Relaxed structures from a DFT study of a free-standing (101) film of 5 cation layers cut from polar orthorhombic (Pca21) ZrO2; polar axis c, bare, faces named by its polarization as cut

They can include metastable forms, forms that only their symmetry keeps from distorting, and reference structures, such as a clean host or a free molecule. Many lattices were held, and may come from another functional. Learned potentials proposed many of the starting structures, and made any amorphous part.

A film (20 O and 10 Zr atoms), relaxed in r2SCAN+rVV10:
30
Lattice="5.0622 0 0 0 7.3253 0 0 0 22.7" pbc="T T F"
O 1.809 5.909 6.986
O 4.431 2.958 7.276
O 1.83 2.041 7.745
Zr 0.851 4.197 7.756
Zr 0.97 0.141 7.851
O 4.628 5.809 7.942
Zr 3.454 2.396 8.94
O 4.523 0.679 9.234
O 2.311 4.282 9.241
O 1.98 7.175 9.556
O 4.869 3.876 9.714
Zr 3.634 5.933 9.665
O 2.361 2.183 10.807
Zr 1.243 3.809 11.203
O 4.986 6.167 11.166
Zr 1.209 0.492 11.497
O 2.546 5.442 11.535
O 0.092 2.116 11.897
O 2.648 0.418 12.985
Zr 3.889 5.685 13.041
O 0.484 4.447 13.148
O 0.145 0.013 13.459
O 3.005 3.616 13.483
Zr 4.064 1.893 13.766
O 2.891 5.811 14.761
Zr 1.605 0.096 14.946
Zr 1.488 4.154 14.854
O 0.63 2.251 14.958
O 3.092 1.327 15.43
O 0.645 5.712 15.714

A film (20 O and 10 Zr atoms), relaxed in r2SCAN+rVV10:
30
Lattice="5.0622 0 0 0 7.3253 0 0 0 22.7" pbc="T T F"
O 1.854 5.925 6.983
O 4.468 2.986 7.265
O 1.868 2.06 7.737
Zr 1.01 0.158 7.843
Zr 0.894 4.216 7.75
O 4.67 5.825 7.935
Zr 3.496 2.419 8.928
O 4.551 0.694 9.208
O 2.354 4.298 9.238
O 2.011 7.189 9.55
O 4.914 3.893 9.712
Zr 3.67 5.953 9.655
O 2.407 2.193 10.799
Zr 1.291 3.817 11.2
O 5.011 6.199 11.162
Zr 1.257 0.5 11.497
O 2.572 5.47 11.529
O 0.139 2.125 11.893
O 2.693 0.433 12.986
Zr 3.925 5.702 13.03
O 0.517 4.461 13.142
O 0.188 0.027 13.46
O 3.036 3.629 13.46
Zr 4.107 1.912 13.76
Zr 1.529 4.168 14.847
O 2.935 5.824 14.755
Zr 1.649 0.11 14.945
O 0.668 2.269 14.955
O 3.13 1.352 15.425
O 0.695 5.725 15.717
